Relaxed structures from a DFT study of Ca on In's site at the I2 stacking fault on (0001) in InN (P63mc)

They can include metastable forms and reference structures, such as a clean host or a free molecule. Learned potentials proposed many of the starting structures, and made any amorphous part.

A guest at one site (CaIn95N96, charge -1), relaxed in r2SCAN:
192
Lattice="10.6427 -6.1446 0 0 12.2892 0 -1.7738 -1.0241 22.9259" pbc="T T T"
N 5.322 -3.07 2.145
N 8.871 -3.071 2.145
N 0.001 0.001 2.149
N 3.549 0.001 2.144
N 7.096 0.001 2.145
N 1.775 3.074 2.144
N 5.323 3.073 2.142
N 8.868 3.074 2.142
N 0.002 6.144 2.145
N 3.549 6.146 2.145
N 7.096 6.144 2.142
N 1.776 9.219 2.145
In 8.867 -5.119 2.841
In 3.549 -2.046 2.844
In 7.097 -2.048 2.841
In 1.776 1.026 2.842
In 5.322 1.026 2.842
In 8.871 1.026 2.84
In 0.002 4.097 2.844
In 3.549 4.097 2.842
In 7.095 4.097 2.843
In 1.774 7.171 2.841
In 5.324 7.17 2.84
In 0 10.24 2.841
N 8.865 -5.118 5.003
N 7.098 -2.051 5.003
N 3.549 -2.046 5.008
N 1.774 1.025 5.005
N 5.323 1.026 5.004
N 8.875 1.027 5.002
N 0.002 4.098 5.008
N 3.549 4.099 5.004
N 7.096 4.098 5.007
N 1.772 7.174 5.003
N 5.326 7.174 5.002
N -0.001 10.238 5.003
In 5.323 -3.069 5.71
In 8.872 -3.072 5.71
In -0.004 -0.001 5.696
In 3.549 0.004 5.712
In 7.102 -0.001 5.696
In 1.777 3.073 5.712
In 5.321 3.073 5.712
In 8.868 3.073 5.71
In 0.003 6.146 5.71
In 7.094 6.146 5.71
In 3.549 6.152 5.696
In 1.774 9.221 5.71
N -0.017 -0.009 7.848
N 7.115 -0.009 7.848
N 3.549 6.168 7.848
N 5.324 -3.064 7.873
N 8.875 -3.076 7.873
N 3.549 0.006 7.869
N 1.778 3.072 7.869
N 5.319 3.072 7.869
N 8.865 3.069 7.873
N 0.008 6.145 7.873
N 7.089 6.145 7.873
N 1.773 9.226 7.873
In 8.868 -5.125 8.577
In 3.548 -2.038 8.58
In 7.103 -2.045 8.577
In 1.756 1.015 8.577
In 5.341 1.015 8.577
In 8.872 1.02 8.577
In 0.008 4.094 8.58
In 3.548 4.12 8.577
In 7.089 4.094 8.58
In 1.779 7.176 8.577
In 5.318 7.176 8.577
In -0.006 10.244 8.577
N 8.845 -5.128 10.746
N 7.114 -2.065 10.746
N 1.669 0.964 10.705
N 5.427 0.964 10.705
N 8.893 1.017 10.746
N 3.548 4.219 10.705
N 1.768 7.194 10.746
N 5.327 7.194 10.746
N -0.019 10.224 10.746
N 3.548 -2.046 10.751
N 0.001 4.096 10.751
N 7.094 4.096 10.751
In 1.755 -1.026 11.439
In 5.34 -1.026 11.439
In 8.872 -1.026 11.448
In -0.011 2.033 11.439
In 7.106 2.033 11.439
In 1.781 5.138 11.439
In 5.314 5.138 11.439
In 8.865 5.119 11.448
In 3.547 8.197 11.448
In 7.095 -4.096 11.454
Ca 3.547 2.049 11.465
In 0 8.193 11.454
N 7.094 -4.098 13.632
N 1.774 -1.032 13.627
N 5.319 -1.032 13.627
N 8.864 -1.024 13.628
N -0.005 2.051 13.627
N 7.099 2.05 13.627
N 1.767 5.12 13.627
N 5.326 5.12 13.627
N 8.872 5.121 13.628
N -0.001 8.191 13.632
N 3.547 8.186 13.628
N 3.547 2.046 13.785
In 5.319 -3.075 14.321
In 8.868 -3.073 14.321
In 0.006 0.002 14.319
In 3.546 -0.002 14.343
In 7.087 0.002 14.319
In 1.773 3.071 14.343
In 5.321 3.071 14.343
In 8.868 3.072 14.321
In -0.002 6.141 14.321
In 3.547 6.135 14.318
In 7.095 6.142 14.321
In 1.774 9.214 14.321
N 5.321 -3.078 16.495
N 8.865 -3.073 16.495
N -0.001 -0.002 16.494
N 3.547 -0.022 16.521
N 7.093 -0.002 16.494
N 1.756 3.08 16.521
N 5.337 3.08 16.521
N 8.871 3.071 16.494
N -0.004 6.144 16.494
N 3.546 6.142 16.494
N 7.097 6.144 16.494
N 1.772 9.211 16.495
In 7.094 -4.099 17.182
In 1.769 -1.031 17.189
In 5.324 -1.031 17.189
In 8.867 -1.026 17.181
In -0.007 2.045 17.189
In 3.546 2.046 17.151
In 7.1 2.045 17.189
In 1.77 5.124 17.189
In 5.323 5.124 17.189
In 8.869 5.119 17.181
In -0.001 8.191 17.182
In 3.546 8.19 17.181
N 3.547 2.046 19.337
N 7.095 -4.098 19.353
N 1.77 -1.028 19.36
N 5.324 -1.028 19.36
N 8.869 -1.026 19.353
N -0.004 2.044 19.36
N 7.099 2.044 19.36
N 1.773 5.123 19.36
N 5.321 5.123 19.36
N 8.868 5.119 19.353
N -0.001 8.191 19.353
N 3.547 8.192 19.353
In 5.321 -3.075 20.045
In 8.867 -3.073 20.045
In -0.002 -0.003 20.047
In 3.547 0.002 20.034
In 7.096 -0.003 20.047
In 1.776 3.069 20.034
In 5.317 3.069 20.033
In 8.87 3.072 20.045
In -0.002 6.144 20.045
In 3.547 6.145 20.047
In 7.096 6.144 20.045
In 1.773 9.214 20.045
N 5.322 -3.074 22.214
N 8.869 -3.072 22.213
N 0 -0.001 22.215
N 3.548 0 22.206
N 7.096 -0.001 22.215
N 1.775 3.072 22.206
N 5.321 3.071 22.204
N 8.87 3.073 22.214
N -0.001 6.145 22.214
N 3.548 6.145 22.215
N 7.097 6.144 22.214
N 1.774 9.216 22.213
In 7.096 -4.097 22.906
In 1.776 -1.024 22.903
In 5.32 -1.024 22.904
In 8.869 -1.025 22.907
In 0.002 2.049 22.903
In 3.548 2.048 22.901
In 7.094 2.049 22.902
In 1.774 5.118 22.904
In 5.322 5.118 22.902
In 0.001 8.193 22.906
In 3.548 8.193 22.907
In -1.773 11.265 22.909

A guest at one site (CaIn95N96, charge -1), relaxed in r2SCAN:
192
Lattice="10.6427 -6.1446 0 0 12.2892 0 -1.7738 -1.0241 22.9259" pbc="T T T"
N 5.325 -3.073 2.141
N 8.867 -3.07 2.139
N 0.004 0.002 2.15
N 3.546 0.002 2.149
N 7.098 -0.002 2.142
N 1.774 3.069 2.149
N 5.325 3.074 2.138
N 8.867 3.071 2.142
N 0.001 6.147 2.141
N 3.548 6.147 2.142
N 7.094 6.142 2.141
N 1.775 9.213 2.139
In 8.866 -5.118 2.839
In 3.548 -2.052 2.839
In 7.095 -2.048 2.849
In 5.325 1.026 2.839
In 8.869 1.024 2.846
In -0.003 4.098 2.839
In 3.552 4.098 2.839
In 7.096 4.096 2.849
In 1.774 7.168 2.849
In 5.322 7.169 2.846
In 0.001 10.237 2.839
In 1.775 1.024 2.871
N 8.857 -5.114 4.994
N 3.549 -2.062 4.994
N 7.093 -2.047 5.011
N 1.774 1.024 5.037
N 5.334 1.031 4.994
N 8.87 1.024 5.006
N -0.011 4.104 4.994
N 3.56 4.104 4.994
N 7.098 4.098 5.011
N 1.774 7.165 5.011
N 5.322 7.169 5.006
N 0 10.227 4.994
In 5.321 -3.074 5.714
In 8.87 -3.073 5.711
In -0.022 -0.013 5.712
In 3.571 -0.013 5.712
In 7.097 0.002 5.714
In 1.775 3.099 5.712
In 5.321 3.072 5.711
In 8.871 3.071 5.714
In -0.001 6.144 5.714
In 3.55 6.144 5.714
In 7.095 6.147 5.714
In 1.775 9.218 5.71
N -0.119 -0.069 7.832
N 3.668 -0.069 7.832
N 1.775 3.211 7.832
N 5.34 -3.092 7.876
N 8.871 -3.073 7.877
N 7.122 -0.005 7.876
N 5.321 3.072 7.877
N 8.852 3.052 7.876
N 7.07 6.139 7.876
N -0.008 6.17 7.876
N 3.557 6.17 7.876
N 1.775 9.218 7.877
Ca 1.774 1.024 8.543
In 8.856 -5.133 8.565
In 3.566 -2.054 8.566
In 7.098 -2.049 8.568
In 5.336 1.011 8.566
In 8.87 1.024 8.582
In 0.005 4.115 8.566
In 3.544 4.115 8.566
In 7.094 4.095 8.568
In 1.774 7.171 8.568
In 5.322 7.169 8.583
In -0.017 10.235 8.566
N 7.091 -2.046 10.748
N 7.1 4.099 10.748
N 1.774 7.163 10.748
N 8.865 -5.115 10.752
N 3.545 -2.055 10.752
N 5.326 1.03 10.752
N 8.869 1.024 10.76
N -0.007 4.097 10.752
N 3.555 4.097 10.752
N 5.322 7.169 10.76
N 0.003 10.234 10.752
N 1.774 1.024 10.867
In 7.096 -4.093 11.449
In 5.315 -1.02 11.442
In 8.867 -1.027 11.449
In 7.095 2.052 11.449
In 1.774 5.112 11.442
In 5.325 5.118 11.449
In 8.876 5.124 11.442
In 0.004 8.191 11.449
In 3.545 8.191 11.449
In 1.774 -1.016 11.464
In 0.008 2.044 11.464
In 3.541 2.044 11.464
N 7.091 -4.093 13.628
N 5.319 -1.023 13.625
N 8.864 -1.023 13.629
N 7.1 2.052 13.629
N 1.774 5.117 13.625
N 5.327 5.122 13.629
N 8.872 5.122 13.624
N 0.002 8.187 13.628
N 3.547 8.187 13.629
N 1.774 -1.041 13.651
N -0.014 2.056 13.651
N 3.562 2.056 13.651
In 5.317 -3.071 14.319
In 8.861 -3.068 14.33
In 0.004 0.002 14.321
In 3.544 0.002 14.32
In 7.091 0.003 14.319
In 1.774 3.067 14.32
In 5.33 3.077 14.33
In 8.874 3.074 14.319
In -0.001 6.139 14.319
In 3.549 6.139 14.319
In 7.1 6.148 14.319
In 1.774 9.207 14.33
N 5.32 -3.072 16.491
N 8.865 -3.07 16.5
N 0 -0.001 16.494
N 3.548 -0.001 16.494
N 7.094 0.001 16.491
N 1.774 3.072 16.494
N 5.326 3.074 16.501
N 8.871 3.073 16.49
N 0 6.143 16.491
N 3.548 6.143 16.491
N 7.097 6.146 16.49
N 1.774 9.211 16.5
In 7.093 -4.097 17.184
In 1.774 -1.026 17.179
In 5.321 -1.024 17.181
In 8.867 -1.022 17.183
In -0.001 2.048 17.179
In 3.549 2.048 17.179
In 7.099 2.048 17.183
In 1.774 5.119 17.181
In 5.324 5.123 17.183
In 8.87 5.121 17.181
In -0.001 8.19 17.184
In 3.549 8.19 17.183
N 1.774 -1.025 19.349
N 5.322 -1.024 19.35
N 0 2.048 19.349
N 3.548 2.048 19.35
N 1.774 5.12 19.35
N 7.095 -4.097 19.352
N 8.869 -1.024 19.351
N 7.097 2.048 19.351
N 5.323 5.122 19.351
N 8.869 5.12 19.35
N 0 8.193 19.352
N 3.548 8.192 19.351
In 5.321 -3.072 20.042
In 8.87 -3.073 20.043
In 0.001 0 20.042
In 3.547 -0.001 20.043
In 7.095 0 20.043
In 1.773 3.071 20.043
In 5.322 3.072 20.04
In 8.869 3.073 20.046
In 0 6.144 20.042
In 3.548 6.144 20.043
In 7.097 6.144 20.046
In 1.774 9.217 20.043
N 5.321 -3.072 22.207
N 8.871 -3.073 22.21
N 0 0 22.208
N 3.547 -0.001 22.209
N 7.095 0 22.208
N 1.773 3.072 22.209
N 5.322 3.072 22.205
N 8.869 3.074 22.212
N 0 6.144 22.207
N 3.548 6.144 22.208
N 7.097 6.143 22.212
N 1.775 9.218 22.21
In 7.095 -4.096 22.904
In -1.771 -1.023 22.912
In 1.772 -1.023 22.911
In 5.322 -1.025 22.905
In 0 2.046 22.911
In 3.549 2.049 22.902
In 7.094 2.048 22.905
In -1.773 5.121 22.905
In 1.774 5.121 22.905
In 5.321 5.119 22.905
In 0.001 8.191 22.904
In 3.549 8.192 22.905

A guest at one site (CaIn95N96, charge -1), relaxed in r2SCAN:
192
Lattice="10.6427 -6.1446 0 0 12.2892 0 -1.7738 -1.0241 22.9259" pbc="T T T"
N 0.002 0 2.141
N 3.548 0 2.142
N 7.097 -0.001 2.149
N 1.775 3.072 2.142
N 3.548 6.146 2.149
N 5.324 -3.073 2.151
N 8.87 -3.072 2.151
N 5.323 3.072 2.152
N 8.869 3.072 2.15
N 0.001 6.146 2.151
N 7.095 6.144 2.15
N 1.775 9.216 2.151
In 8.871 -5.122 2.839
In 3.549 -2.047 2.84
In 7.097 -2.048 2.844
In 1.775 1.024 2.836
In 5.322 1.022 2.839
In 8.869 1.024 2.843
In 0.003 4.096 2.84
In 3.547 4.097 2.839
In 7.096 4.096 2.845
In 1.776 7.169 2.844
In 5.322 7.168 2.843
In 0.001 10.243 2.839
N 8.871 -5.121 5.005
N 3.55 -2.048 5.007
N 7.097 -2.047 5.009
N 1.775 1.024 5.003
N 5.323 1.022 5.005
N 8.868 1.024 5.008
N 0.002 4.098 5.007
N 3.547 4.098 5.005
N 7.095 4.096 5.011
N 1.777 7.169 5.009
N 5.322 7.167 5.008
N 0.001 10.242 5.005
In 5.325 -3.073 5.704
In 8.871 -3.073 5.704
In 0.002 0 5.704
In 3.548 0.001 5.703
In 7.096 0.001 5.71
In 1.775 3.072 5.703
In 5.319 3.07 5.702
In 8.871 3.073 5.705
In 0.001 6.147 5.704
In 3.549 6.144 5.71
In 7.097 6.146 5.705
In 1.775 9.218 5.704
N 5.33 -3.077 7.865
N 8.871 -3.073 7.866
N 0.001 0 7.865
N 3.548 0 7.865
N 7.096 0 7.875
N 1.774 3.072 7.865
N 5.315 3.068 7.864
N 8.871 3.073 7.867
N 3.549 6.144 7.875
N 7.097 6.145 7.867
N 0.001 6.153 7.865
N 1.775 9.218 7.866
In 8.872 -5.121 8.575
In 3.554 -2.051 8.562
In 7.1 -2.05 8.577
In 1.774 1.023 8.575
In 5.319 1.022 8.577
In 8.87 1.028 8.577
In 0.001 4.103 8.562
In 3.545 4.094 8.577
In 7.09 4.093 8.561
In 1.775 7.173 8.577
In 5.326 7.167 8.577
In 0.001 10.243 8.575
N 8.873 -5.122 10.738
N 3.566 -2.058 10.719
N 7.103 -2.051 10.745
N 1.771 1.022 10.738
N 5.316 1.019 10.745
N 8.869 1.032 10.745
N 0.001 4.117 10.718
N 3.541 4.093 10.745
N 7.078 4.086 10.718
N 1.776 7.177 10.745
N 5.328 7.164 10.745
N 0.001 10.245 10.738
In 7.105 -4.101 11.459
In 1.793 -1.035 11.453
In 5.325 -1.031 11.453
In 8.875 -1.019 11.453
In 3.54 2.043 11.459
In 7.089 2.05 11.453
In 0.001 2.069 11.453
In 1.77 5.126 11.453
In 5.32 5.114 11.453
In 8.851 5.11 11.452
In 0.001 8.203 11.459
In 3.556 8.194 11.453
N 7.1 -4.099 13.631
N 1.879 -1.085 13.58
N 5.347 -1.033 13.622
N 8.864 -0.998 13.622
N 3.543 2.045 13.631
N 7.075 2.03 13.622
N 0 2.17 13.58
N 1.779 5.147 13.622
N 5.296 5.111 13.622
N 8.763 5.059 13.58
N 0 8.198 13.631
N 3.568 8.175 13.622
In 5.327 -3.076 14.322
In 8.879 -3.053 14.313
Ca -0.001 0 14.336
In 3.559 -0.019 14.313
In 7.095 0 14.328
In 1.763 3.092 14.313
In 5.315 3.069 14.322
In 8.846 3.071 14.313
In 3.548 6.145 14.328
In 7.083 6.125 14.313
In 0 6.151 14.322
In 1.796 9.216 14.313
N 5.323 -3.074 16.496
N 8.869 -3.067 16.494
N 3.553 -0.003 16.494
N 7.095 -0.001 16.5
N 1.774 3.077 16.494
N 5.32 3.071 16.496
N 8.864 3.069 16.494
N 0 6.146 16.496
N 3.548 6.144 16.5
N 7.091 6.141 16.494
N 1.779 9.214 16.494
N 0 -0.001 16.648
In 7.101 -4.1 17.176
In 1.774 -1.024 17.203
In 5.321 -1.025 17.184
In 8.87 -1.024 17.184
In 0 2.048 17.203
In 3.542 2.045 17.176
In 7.095 2.048 17.184
In 1.773 5.12 17.184
In 5.322 5.119 17.184
In 8.869 5.12 17.203
In 0 8.199 17.176
In 3.548 8.193 17.184
N 7.096 -4.097 19.354
N 1.791 -1.034 19.383
N 5.325 -1.026 19.358
N 8.869 -1.021 19.357
N 3.548 2.048 19.354
N 7.093 2.046 19.358
N 0 2.067 19.383
N 1.775 5.123 19.358
N 5.319 5.119 19.358
N 8.853 5.111 19.383
N 0 8.193 19.354
N 3.55 8.19 19.357
In 5.323 -3.074 20.043
In 0 0 20.013
In 7.096 0 20.044
In 5.32 3.071 20.043
In 0 6.146 20.042
In 3.548 6.144 20.044
In 8.865 -3.068 20.051
In 3.554 0.001 20.051
In 1.778 3.076 20.05
In 8.868 3.066 20.051
In 7.09 6.146 20.051
In 1.776 9.211 20.051
N 5.321 -3.072 22.215
N 8.866 -3.07 22.222
N 0.001 0 22.2
N 3.552 0.002 22.222
N 7.096 0 22.216
N 1.778 3.074 22.222
N 5.322 3.072 22.215
N 8.87 3.067 22.222
N 0 6.144 22.215
N 3.548 6.144 22.216
N 7.092 6.147 22.222
N 1.775 9.212 22.222
In 7.094 -4.095 22.909
In -1.77 -1.023 22.895
In 1.771 -1.023 22.896
In 5.323 -1.025 22.907
In 0.001 2.044 22.896
In 3.55 2.049 22.91
In 7.094 2.047 22.907
In -1.773 5.122 22.908
In 1.774 5.122 22.907
In 5.321 5.119 22.907
In 0.001 8.19 22.909
In 3.55 8.192 22.908

A guest at one site (CaIn95N96, charge -1), relaxed in r2SCAN:
192
Lattice="10.6427 -6.1446 0 0 12.2892 0 -1.7738 -1.0241 22.9259" pbc="T T T"
In 0 0 0.009
N 8.869 -3.057 2.133
N 3.561 -0.006 2.133
N 7.095 0.001 2.144
N 1.775 3.087 2.133
N 8.857 3.065 2.133
N 3.548 6.145 2.144
N 7.083 6.139 2.133
N 1.786 9.21 2.133
N 5.323 -3.073 2.15
N 0 0.001 2.174
N 5.32 3.072 2.15
N 0 6.147 2.15
In 1.797 1.038 2.85
In 8.847 -5.107 2.85
In 3.546 -2.047 2.851
In 7.096 -2.046 2.852
In 5.323 1.023 2.852
In 8.867 1.024 2.852
In 0 4.095 2.851
In 3.547 4.099 2.852
In 7.097 4.098 2.851
In 1.776 7.169 2.852
In 5.32 7.168 2.852
In 0 10.215 2.85
N 8.749 -5.05 4.97
N 3.544 -2.046 5.018
N 7.076 -2.027 5.014
N 5.349 1.031 5.014
N 8.861 0.997 5.014
N 1.894 1.094 4.97
N 0 4.093 5.018
N 3.568 4.117 5.014
N 7.099 4.099 5.018
N 1.782 7.142 5.014
N 5.294 7.176 5.014
N 0 10.103 4.97
In 5.318 -3.07 5.704
In 8.847 -3.067 5.701
Ca 0.001 0.001 5.675
In 3.563 0.017 5.701
In 7.095 0.001 5.719
In 1.796 3.078 5.701
In 5.325 3.075 5.704
In 8.876 3.051 5.701
In 0 6.141 5.704
In 3.548 6.145 5.719
In 7.08 6.162 5.701
In 1.767 9.196 5.701
N 5.32 -3.071 7.878
N 8.864 -3.069 7.881
N 3.553 0.004 7.88
N 7.096 0.001 7.89
N 1.779 3.076 7.88
N 5.323 3.074 7.878
N 8.87 3.067 7.881
N 0 6.143 7.878
N 3.548 6.145 7.89
N 7.091 6.148 7.88
N 1.774 9.212 7.88
N 0 0.001 7.99
In 8.877 -5.124 8.583
In 3.543 -2.045 8.563
In 7.094 -2.05 8.573
In 1.766 1.02 8.584
In 5.321 1.027 8.573
In 8.872 1.024 8.573
In 0 4.091 8.563
In 3.55 4.095 8.573
In 7.1 4.1 8.563
In 1.772 7.169 8.573
In 5.323 7.172 8.573
In 0 10.251 8.583
N 3.545 -2.046 10.746
N 0 4.093 10.746
N 7.099 4.099 10.745
N 8.855 -5.112 10.772
N 7.09 -2.046 10.752
N 1.788 1.033 10.772
N 5.326 1.029 10.752
N 8.87 1.019 10.752
N 3.553 4.099 10.752
N 1.773 7.164 10.752
N 5.317 7.173 10.752
N 0 10.225 10.772
In 1.769 -1.021 11.446
In 5.317 -1.021 11.444
In 8.869 -1.029 11.445
In 0 2.044 11.446
In 7.1 2.052 11.444
In 1.774 5.116 11.444
In 5.326 5.124 11.444
In 8.873 5.124 11.446
In 3.543 8.196 11.445
In 7.088 -4.092 11.456
In 3.555 2.053 11.456
In 0 8.185 11.456
N 7.09 -4.093 13.633
N 1.774 -1.024 13.626
N 5.32 -1.022 13.623
N 8.868 -1.026 13.623
N 0 2.049 13.626
N 7.097 2.049 13.623
N 3.553 2.052 13.634
N 1.774 5.119 13.623
N 5.323 5.122 13.623
N 8.868 5.12 13.626
N 0 8.187 13.633
N 3.545 8.194 13.623
In 5.317 -3.069 14.322
In 8.868 -3.074 14.321
In 0 0 14.32
In 3.546 0.001 14.32
In 7.095 0.001 14.317
In 1.774 3.071 14.32
In 5.326 3.075 14.323
In 8.87 3.073 14.321
In 0 6.14 14.322
In 3.548 6.145 14.317
In 7.096 6.146 14.321
In 1.772 9.218 14.321
N 5.32 -3.071 16.49
N 8.868 -3.073 16.49
N -0.001 0 16.489
N 3.547 0 16.489
N 7.095 0.001 16.486
N 1.773 3.072 16.489
N 5.324 3.074 16.491
N 8.869 3.073 16.489
N 0 6.143 16.49
N 3.548 6.144 16.486
N 7.095 6.145 16.489
N 1.773 9.217 16.49
In 7.094 -4.096 17.182
In 1.773 -1.023 17.183
In 5.321 -1.023 17.181
In 8.868 -1.024 17.18
In 0 2.048 17.183
In 3.548 2.049 17.179
In 7.097 2.048 17.184
In 1.775 5.12 17.181
In 5.322 5.122 17.184
In 8.869 5.121 17.183
In -0.001 8.192 17.182
In 3.547 8.192 17.18
N 7.094 -4.097 19.348
N 1.773 -1.023 19.349
N 5.322 -1.023 19.346
N 8.869 -1.023 19.345
N 0 2.047 19.349
N 3.547 2.049 19.344
N 7.097 2.048 19.349
N 1.774 5.121 19.346
N 5.322 5.122 19.349
N 8.869 5.121 19.348
N -0.001 8.193 19.348
N 3.548 8.193 19.345
In 5.32 -3.072 20.044
In 8.869 -3.071 20.042
In 3.548 0.002 20.044
In 7.096 -0.001 20.045
In 1.775 3.073 20.044
In 5.32 3.072 20.042
In -0.001 6.144 20.044
In 3.547 6.146 20.045
In 1.775 9.217 20.042
In -0.002 -0.001 20.05
In 8.869 3.075 20.05
In 7.097 6.144 20.05
N 5.318 -3.071 22.206
N 8.869 -3.069 22.203
N -0.003 -0.001 22.214
N 3.55 0.003 22.206
N 7.096 -0.003 22.207
N 1.777 3.073 22.206
N 5.319 3.071 22.203
N 8.869 3.076 22.214
N -0.001 6.142 22.206
N 3.545 6.147 22.207
N 7.098 6.144 22.214
N 1.777 9.216 22.203
In 3.548 -4.096 22.913
In 7.095 -4.092 22.904
In 1.777 -1.026 22.904
In 5.321 -1.024 22.91
In 3.548 2.049 22.913
In 7.092 2.047 22.904
In 0 2.052 22.904
In -1.774 5.121 22.913
In 1.774 5.121 22.91
In 5.318 5.119 22.904
In 0.003 8.191 22.904

A guest at one site (CaIn95N96, charge -1), relaxed in r2SCAN:
192
Lattice="10.6427 -6.1446 0 0 12.2892 0 -1.7738 -1.0241 22.9259" pbc="T T T"
N 5.325 -3.073 2.157
N 8.87 -3.072 2.153
N -0.014 -0.008 2.176
N 3.563 -0.008 2.176
N 7.099 -0.001 2.158
N 1.775 3.09 2.176
N 5.322 3.073 2.153
N 8.868 3.071 2.157
N 0.001 6.148 2.157
N 3.549 6.148 2.158
N 7.093 6.144 2.157
N 1.775 9.217 2.153
In 8.866 -5.119 2.848
In 3.55 -2.052 2.848
In 7.097 -2.049 2.843
In 1.775 1.025 2.813
In 5.326 1.026 2.848
In 8.87 1.025 2.843
In -0.002 4.1 2.848
In 3.551 4.1 2.848
In 7.095 4.096 2.843
In 1.775 7.171 2.843
In 5.322 7.169 2.843
In 0 10.237 2.848
N 8.867 -5.118 5.019
N 3.548 -2.051 5.019
N 7.096 -2.048 5.014
N 1.775 1.025 4.999
N 5.325 1.027 5.019
N 8.87 1.025 5.015
N -0.002 4.099 5.019
N 3.552 4.099 5.019
N 7.097 4.097 5.014
N 1.775 7.169 5.014
N 5.323 7.169 5.015
N 0.001 10.238 5.019
In 5.323 -3.072 5.706
In 8.869 -3.071 5.708
In 0.004 0.002 5.695
In 3.545 0.002 5.695
In 7.097 0 5.705
In 1.775 3.069 5.695
In 5.324 3.074 5.707
In 8.869 3.073 5.706
In 0.001 6.146 5.706
In 3.549 6.146 5.705
In 7.096 6.145 5.706
In 1.775 9.216 5.708
N 5.322 -3.071 7.874
N 8.87 -3.072 7.875
N 0.002 0.001 7.867
N 3.548 0.001 7.867
N 7.097 0 7.873
N 1.775 3.072 7.867
N 5.324 3.074 7.875
N 8.87 3.073 7.874
N 0.001 6.145 7.874
N 3.549 6.146 7.873
N 7.096 6.145 7.874
N 1.775 9.217 7.875
In 8.872 -5.121 8.568
In 3.548 -2.045 8.568
In 7.096 -2.047 8.57
In 1.775 1.025 8.566
In 5.321 1.024 8.565
In 8.87 1.025 8.569
In 0.003 4.095 8.568
In 3.547 4.097 8.566
In 7.097 4.097 8.573
In 1.775 7.169 8.57
In 5.322 7.169 8.569
In 0.001 10.244 8.568
N 8.871 -5.121 10.741
N 3.547 -2.046 10.741
N 7.097 -2.047 10.74
N 1.774 1.024 10.739
N 5.322 1.023 10.737
N 8.869 1.025 10.74
N 0.002 4.095 10.741
N 3.547 4.097 10.737
N 7.098 4.098 10.744
N 1.776 7.17 10.74
N 5.322 7.168 10.74
N 0.001 10.242 10.741
In 7.096 -4.096 11.444
In 5.323 -1.024 11.446
In 8.871 -1.023 11.446
In 3.549 2.049 11.442
In 7.095 2.048 11.446
In 1.774 5.121 11.446
In 5.321 5.12 11.446
In 0.001 8.193 11.444
In 3.549 8.194 11.446
In 1.773 -1.022 11.451
In 0.001 2.046 11.451
In 8.872 5.122 11.453
N 7.093 -4.095 13.611
N 1.772 -1.022 13.62
N 5.324 -1.026 13.614
N 8.87 -1.022 13.614
N 0.001 2.045 13.62
N 3.55 2.05 13.609
N 7.093 2.047 13.614
N 1.774 5.123 13.614
N 5.319 5.119 13.614
N 8.872 5.122 13.622
N 0 8.19 13.611
N 3.55 8.193 13.614
In 5.322 -3.072 14.326
In 8.866 -3.071 14.318
In 0 0 14.348
In 3.551 0.002 14.318
In 7.096 0 14.324
In 1.777 3.074 14.318
In 5.321 3.072 14.326
In 8.869 3.069 14.318
In 0 6.145 14.326
In 3.548 6.145 14.324
In 7.092 6.147 14.318
In 1.774 9.214 14.318
N 5.32 -3.072 16.489
N 8.857 -3.065 16.473
N 0 0 16.513
N 3.559 0.006 16.473
N 7.095 0 16.484
N 1.785 3.08 16.473
N 5.322 3.073 16.489
N 8.868 3.058 16.473
N 0 6.143 16.489
N 3.547 6.145 16.484
N 7.082 6.151 16.473
N 1.774 9.203 16.473
In 7.097 -4.098 17.19
In 1.795 -1.037 17.192
In 5.322 -1.023 17.191
In 8.867 -1.024 17.191
In 3.546 2.047 17.19
In 7.095 2.046 17.191
In 0 2.073 17.192
In 1.775 5.121 17.191
In 5.32 5.121 17.191
In 8.847 5.108 17.192
In 0 8.195 17.19
In 3.547 8.191 17.191
N 1.892 -1.092 19.313
N 0 2.184 19.313
N 8.75 5.052 19.312
N 7.098 -4.098 19.357
N 5.349 -1.031 19.354
N 8.862 -0.997 19.354
N 3.544 2.046 19.357
N 7.075 2.028 19.354
N 1.781 5.147 19.353
N 5.294 5.113 19.354
N 0 8.196 19.357
N 3.567 8.173 19.354
In 5.325 -3.075 20.044
In 8.875 -3.051 20.04
Ca -0.001 0 20.028
In 3.562 -0.017 20.04
In 1.767 3.093 20.04
In 5.317 3.07 20.044
In 8.847 3.067 20.04
In 0 6.149 20.044
In 7.08 6.128 20.04
In 1.795 9.212 20.04
In 7.095 0 20.057
In 3.547 6.144 20.057
N 5.323 -3.073 22.219
N 8.868 -3.066 22.22
N 3.554 -0.002 22.221
N 7.095 0 22.229
N 1.775 3.078 22.22
N 5.321 3.072 22.219
N 8.865 3.068 22.22
N 0 6.146 22.219
N 3.548 6.145 22.229
N 7.09 6.143 22.22
N 1.779 9.213 22.221
N 0 0 22.349
In 3.549 -4.095 22.91
In 7.1 -4.099 22.902
In -1.77 -1.022 22.921
In 1.771 -1.022 22.921
In 5.321 -1.025 22.91
In 0 2.044 22.921
In 3.544 2.046 22.902
In 7.095 2.05 22.91
In -1.772 5.121 22.91
In 1.773 5.121 22.91
In 5.322 5.119 22.91
In 0 8.198 22.902
